Relaxed structures: P42/nmc Zn3P2(001) on R-3m NaErS2(10-14)

1 cell of Zn3P2(001) on 2 of NaErS2(10-14), with [010] along [1-210]; the film is strained by −0.5% and −2.1% in the plane and +1.3% along its normal. The learned potential PET-MAD placed the film on the substrate, for up to three pairs of terminations. DFT then relaxed up to 6 Å on each side of the interface, with the rest of the substrate held and the rest of the film rigid, and the same atoms of each slab alone.

The interface (14 Er, 14 Na, 32 P, 28 S and 48 Zn atoms), relaxed in r2SCAN+rVV10:
136
Lattice="7.828 0 0 0 7.9543 0 0 0 57.6" pbc="T T F"
S 1.96 6.401 7.278
S 5.874 6.401 7.278
Na 0.003 4.329 7.404
Na 3.917 4.329 7.404
S 1.958 2.152 7.484
S 5.872 2.152 7.484
Er 0.001 0.222 7.572
Er 3.915 0.222 7.572
S 0 0.381 10.217
S 3.914 0.381 10.217
Er 1.957 2.307 10.218
Er 5.871 2.307 10.218
Na 1.956 6.241 10.21
Na 5.87 6.241 10.21
S -0.001 4.182 10.31
S 3.913 4.182 10.31
S 1.957 2.354 12.985
S 5.871 2.354 12.985
Na 0 0.251 13.064
Na 3.914 0.251 13.064
Er 0 4.228 13.064
Er 3.914 4.228 13.064
S 1.957 6.102 13.144
S 5.871 6.102 13.144
S 0 4.28 15.774
S 3.914 4.28 15.774
S 0 0.073 15.933
S 3.914 0.073 15.933
Na 1.957 2.177 15.854
Na 5.871 2.177 15.854
Er 1.957 6.154 15.854
Er 5.871 6.154 15.854
Er 0 0.125 18.643
Er 3.914 0.125 18.643
Na 0 4.103 18.643
Na 3.914 4.103 18.643
S 1.957 6.206 18.564
S 5.871 6.206 18.564
S 1.957 1.999 18.722
S 5.871 1.999 18.722
S 0 0.192 21.367
S 3.915 0.193 21.365
Er 1.958 2.066 21.443
Er 5.871 2.066 21.443
Na 1.959 6.048 21.441
Na 5.87 6.048 21.44
S 0.001 3.95 21.52
S 3.915 3.95 21.534
S 1.958 2.139 24.147
S 5.872 2.14 24.148
Er 0.001 3.988 24.217
Er 3.915 3.978 24.231
Na 0.001 0.053 24.268
Na 3.915 0.053 24.27
S 1.964 5.907 24.364
S 5.867 5.907 24.362
Zn 1.962 4.996 26.525
Zn 5.869 4.998 26.523
P 0.001 4.032 27.072
P 3.917 4.074 27.159
Zn 0.007 2.521 28.819
Zn 7.826 5.669 28.793
Zn 3.927 2.611 28.983
Zn 3.911 5.621 28.983
P 1.933 2.129 29.985
P 5.913 2.091 29.978
P 5.911 6.128 29.976
P 1.914 6.163 29.964
Zn 5.641 0.139 31.208
Zn 2.2 0.168 31.203
Zn 2.182 4.147 31.26
Zn 5.658 4.102 31.261
Zn 0.015 2.175 31.71
Zn 0.002 6.115 31.719
P 3.918 0.149 32.8
P 0.003 0.169 32.822
P 0.003 4.144 32.9
P 3.919 4.13 32.891
Zn 3.902 2.109 34.017
Zn 3.935 6.15 34.019
Zn 1.725 0.119 34.373
Zn 6.109 0.2 34.376
Zn 1.733 4.107 34.494
Zn 6.103 4.164 34.496
P 1.966 2.071 35.699
P 5.799 2.141 35.709
P 2.037 6.132 35.704
P 5.872 6.202 35.702
Zn 7.803 2.396 36.931
Zn 0.036 5.879 36.931
Zn 3.875 2.403 37.054
Zn 3.961 5.871 37.053
Zn 2.003 0.146 37.368
Zn 5.845 0.174 37.37
P 0.01 0.16 38.516
P 0.01 4.137 38.503
P 3.923 0.159 38.636
P 3.923 4.138 38.623
Zn 5.915 4.119 39.767
Zn 1.931 4.152 39.77
Zn 0.049 1.891 40.087
Zn 7.791 6.375 40.082
Zn 3.947 1.9 40.209
Zn 3.886 6.371 40.208
P 1.957 2.224 41.441
P 5.953 2.151 41.432
P 5.88 6.045 41.435
P 1.883 6.116 41.435
Zn 5.644 0.126 42.642
Zn 2.183 0.185 42.649
Zn 5.636 4.093 42.76
Zn 2.194 4.175 42.769
Zn 0.015 2.177 43.125
Zn 7.81 6.09 43.123
P 0.002 0.156 44.249
P 3.917 0.152 44.233
P 3.919 4.13 44.347
P 0.002 4.135 44.362
Zn 3.918 6.148 45.41
Zn 3.903 2.112 45.477
Zn 6.079 0.195 45.844
Zn 1.747 0.2 45.851
Zn 6.096 4.06 45.942
Zn 1.723 4.091 45.963
P 2.016 6.115 47.136
P 5.844 6.088 47.095
P 2.048 2.143 47.196
P 5.769 2.129 47.201
Zn 7.812 6.714 48.048
Zn 7.823 1.666 48.094
Zn 3.971 6.551 48.307
Zn 3.904 1.581 48.482
Zn 1.949 7.151 49.651
Zn 5.899 7.301 49.808
P 0.048 0.288 49.986
P 3.883 0.105 50.306

The strained slab of P42/nmc Zn3P2(001) alone (32 P and 48 Zn atoms), relaxed in r2SCAN+rVV10:
80
Lattice="7.828 0 0 0 7.9543 0 0 0 38.4" pbc="T T F"
P 7.719 4.111 7.475
Zn 1.997 3.579 7.658
P 4.064 4.247 7.742
Zn 5.887 3.02 8.22
Zn 7.815 5.594 9.299
Zn 0.168 2.652 9.457
Zn 3.906 5.64 9.634
Zn 3.829 2.805 9.704
P 5.925 2.161 10.593
P 1.865 6.122 10.562
P 5.948 6.157 10.554
P 1.946 2.099 10.732
Zn 5.62 0.152 11.765
Zn 2.169 0.068 11.864
Zn 2.143 4.19 11.936
Zn 5.659 4.201 11.894
Zn 7.778 6.157 12.285
Zn 0.017 2.215 12.38
P 3.939 0.167 13.405
P 7.821 0.192 13.446
P 3.917 4.148 13.513
P 7.814 4.203 13.525
Zn 3.9 2.128 14.638
Zn 3.933 6.169 14.641
Zn 1.724 0.138 14.995
Zn 6.108 0.219 14.997
Zn 1.731 4.126 15.115
Zn 6.101 4.182 15.118
P 1.964 2.09 16.32
P 5.797 2.159 16.33
P 2.035 6.15 16.326
P 5.87 6.221 16.323
Zn 7.802 2.414 17.553
Zn 0.035 5.898 17.552
Zn 3.873 2.422 17.676
Zn 3.959 5.89 17.674
Zn 2.001 0.165 17.989
Zn 5.843 0.192 17.991
P 0.008 0.178 19.137
P 0.009 4.156 19.124
P 3.921 4.157 19.244
P 3.921 0.177 19.258
Zn 5.914 4.138 20.389
Zn 1.929 4.17 20.392
Zn 0.048 1.909 20.709
Zn 7.789 6.394 20.703
Zn 3.945 1.919 20.83
Zn 3.884 6.39 20.829
P 1.956 2.243 22.063
P 5.951 2.169 22.054
P 1.881 6.135 22.056
P 5.878 6.064 22.057
Zn 5.642 0.144 23.263
Zn 2.181 0.204 23.27
Zn 5.635 4.112 23.381
Zn 2.192 4.194 23.391
Zn 0.013 2.196 23.746
Zn 7.808 6.109 23.744
P 0 0.175 24.87
P 3.915 0.171 24.855
P 3.917 4.148 24.968
P 0 4.154 24.983
Zn 3.916 6.167 26.031
Zn 3.902 2.131 26.099
Zn 1.745 0.218 26.472
Zn 6.077 0.214 26.466
Zn 1.721 4.109 26.585
Zn 6.094 4.079 26.563
P 5.842 6.107 27.717
P 5.767 2.147 27.822
P 2.046 2.162 27.818
P 2.014 6.134 27.757
Zn 7.821 1.685 28.715
Zn 7.81 6.733 28.669
Zn 3.97 6.569 28.929
Zn 3.902 1.6 29.104
Zn 1.947 7.17 30.273
Zn 5.897 7.32 30.43
P 0.046 0.307 30.608
P 3.881 0.124 30.928

The interface (14 Er, 14 Na, 32 P, 28 S and 48 Zn atoms), relaxed in r2SCAN+rVV10:
136
Lattice="7.828 0 0 0 7.9543 0 0 0 57.6" pbc="T T F"
S 1.96 6.401 7.062
S 5.874 6.401 7.062
Na 0.003 4.329 7.189
Na 3.917 4.329 7.189
S 1.958 2.152 7.269
S 5.872 2.152 7.269
Er 0.001 0.222 7.356
Er 3.915 0.222 7.356
S 0 0.381 10.002
S 3.914 0.381 10.002
Er 1.957 2.307 10.002
Er 5.871 2.307 10.002
Na 1.956 6.241 9.995
Na 5.87 6.241 9.995
S -0.001 4.182 10.095
S 3.913 4.182 10.095
Na 0 0.251 12.849
Na 3.914 0.251 12.849
S 1.957 2.354 12.77
S 5.871 2.354 12.77
Er 0 4.228 12.849
Er 3.914 4.228 12.849
S 1.957 6.102 12.928
S 5.871 6.102 12.928
Na 1.957 2.177 15.638
Na 5.871 2.177 15.638
S 0 4.28 15.559
S 3.914 4.28 15.559
Er 1.957 6.154 15.638
Er 5.871 6.154 15.638
S 0 0.073 15.717
S 3.914 0.073 15.717
S 1.957 6.206 18.349
S 5.871 6.206 18.349
Er 0 0.125 18.428
Er 3.914 0.125 18.428
Na 0 4.103 18.428
Na 3.914 4.103 18.428
S 1.957 1.999 18.507
S 5.871 1.999 18.507
S 3.912 0.198 21.151
S 7.826 0.197 21.152
Er 1.955 2.071 21.228
Er 5.868 2.071 21.228
Na 1.956 6.053 21.224
Na 5.867 6.053 21.224
S 3.911 3.955 21.32
S 7.825 3.955 21.304
S 1.953 2.15 23.934
S 5.866 2.151 23.935
Er 3.909 3.989 24.015
Er 7.823 3.999 24.001
Na 3.909 0.065 24.056
Na 7.823 0.063 24.053
S 1.957 5.918 24.144
S 5.86 5.919 24.143
Zn 1.954 5.019 26.307
Zn 5.86 5.02 26.307
P 3.907 4.096 26.947
P 7.82 4.053 26.859
Zn 7.825 5.725 28.546
Zn 7.813 2.507 28.572
Zn 3.9 2.608 28.747
Zn 3.902 5.671 28.745
P 1.906 2.117 29.741
P 5.892 2.084 29.732
P 1.906 6.225 29.721
P 5.908 6.192 29.721
Zn 5.668 4.136 30.94
Zn 2.132 4.168 30.945
Zn 2.199 0.2 31.03
Zn 5.598 0.163 31.021
Zn 7.802 2.156 31.468
Zn 7.816 6.19 31.474
P 3.904 4.16 32.531
P 3.904 0.18 32.647
P 7.815 4.173 32.569
P 7.815 0.197 32.668
Zn 3.919 2.201 33.775
Zn 3.887 6.114 33.773
Zn 1.71 4.123 34.129
Zn 6.094 4.205 34.131
Zn 1.717 0.158 34.25
Zn 6.087 0.214 34.252
P 2.022 2.182 35.46
P 5.857 2.253 35.458
P 1.95 6.076 35.455
P 5.783 6.145 35.465
Zn 0.021 1.93 36.687
Zn 7.788 6.4 36.687
Zn 3.945 1.922 36.809
Zn 3.86 6.408 36.81
Zn 1.987 4.151 37.124
Zn 5.829 4.178 37.126
P 7.823 0.187 38.259
P 7.823 4.165 38.272
P 3.907 0.189 38.379
P 3.908 4.163 38.392
Zn 1.915 0.202 39.526
Zn 5.9 0.17 39.523
Zn 7.775 2.425 39.838
Zn 0.034 5.895 39.843
Zn 3.871 2.421 39.963
Zn 3.932 5.905 39.964
P 5.865 2.095 41.191
P 1.867 2.166 41.191
P 1.942 6.229 41.197
P 5.937 6.155 41.188
Zn 5.629 4.13 42.398
Zn 2.167 4.19 42.405
Zn 5.621 0.144 42.516
Zn 2.178 0.226 42.525
Zn 7.795 2.141 42.878
Zn 0 6.182 42.881
P 3.901 4.157 43.989
P 7.814 4.161 44.005
P 3.904 0.18 44.103
P 7.814 0.185 44.118
Zn 3.911 2.199 45.184
Zn 3.897 6.115 45.189
Zn 1.701 4.15 45.625
Zn 6.099 4.194 45.624
Zn 1.766 0.168 45.682
Zn 6.038 0.206 45.684
P 2.013 2.213 46.912
P 5.795 2.256 46.919
P 2.031 6.083 46.922
P 5.766 6.126 46.92
Zn 7.814 1.806 47.833
Zn 7.816 6.505 47.796
Zn 3.906 1.855 48.132
Zn 3.895 6.582 48.159
P 7.822 0.157 49.528
P 3.906 0.277 49.857
Zn 1.889 0.032 50.515
Zn 5.926 0.016 50.504

The strained slab of P42/nmc Zn3P2(001) alone (32 P and 48 Zn atoms), relaxed in r2SCAN+rVV10:
80
Lattice="7.828 0 0 0 7.9543 0 0 0 38.4" pbc="T T F"
P 7.698 4.217 7.282
P 4.031 4.112 7.508
Zn 1.964 4.79 7.484
Zn 5.864 5.316 7.996
Zn 7.798 2.7 9.076
Zn 0.129 5.737 9.239
Zn 3.901 2.691 9.377
Zn 3.808 5.572 9.465
P 5.923 2.119 10.31
P 1.864 2.209 10.324
P 5.896 6.2 10.372
P 1.927 6.302 10.483
Zn 5.571 0.224 11.616
Zn 5.675 4.118 11.585
Zn 2.112 4.183 11.632
Zn 2.181 0.346 11.686
Zn 7.77 2.145 12.04
Zn 0.013 6.177 12.154
P 7.803 4.142 13.204
P 3.915 4.184 13.17
P 3.904 0.208 13.28
P 7.804 0.207 13.297
Zn 3.919 2.228 14.408
Zn 3.887 6.142 14.406
Zn 1.71 4.151 14.762
Zn 6.094 4.233 14.765
Zn 1.717 0.185 14.883
Zn 6.087 0.242 14.885
P 2.022 2.21 16.093
P 5.856 2.281 16.091
P 1.95 6.104 16.088
P 5.783 6.173 16.098
Zn 0.021 1.958 17.32
Zn 7.788 6.428 17.32
Zn 3.945 1.949 17.442
Zn 3.859 6.436 17.443
Zn 1.987 4.179 17.757
Zn 5.829 4.206 17.759
P 7.823 0.215 18.892
P 7.823 4.192 18.905
P 3.907 0.216 19.012
P 3.907 4.191 19.026
Zn 1.915 0.23 20.159
Zn 5.9 0.197 20.156
Zn 7.775 2.453 20.471
Zn 0.034 5.923 20.477
Zn 3.871 2.449 20.597
Zn 3.931 5.933 20.598
P 5.865 2.123 21.825
P 1.867 2.194 21.824
P 5.937 6.183 21.821
P 1.942 6.257 21.83
Zn 2.167 4.218 23.038
Zn 5.628 4.158 23.031
Zn 5.621 0.172 23.149
Zn 2.178 0.254 23.158
Zn 7.795 2.169 23.512
Zn -0.001 6.21 23.514
P 3.901 4.184 24.622
P 7.814 4.189 24.638
P 3.904 0.208 24.736
P 7.814 0.213 24.751
Zn 3.911 2.227 25.817
Zn 3.896 6.143 25.822
Zn 1.766 0.196 26.316
Zn 6.038 0.234 26.318
Zn 1.701 4.178 26.259
Zn 6.099 4.222 26.258
P 2.013 2.24 27.545
P 5.795 2.283 27.552
P 2.031 6.111 27.556
P 5.766 6.154 27.554
Zn 7.816 6.533 28.429
Zn 7.814 1.834 28.467
Zn 3.906 1.883 28.765
Zn 3.894 6.61 28.792
P 7.822 0.184 30.161
P 3.906 0.304 30.491
Zn 5.925 0.044 31.138
Zn 1.889 0.06 31.148
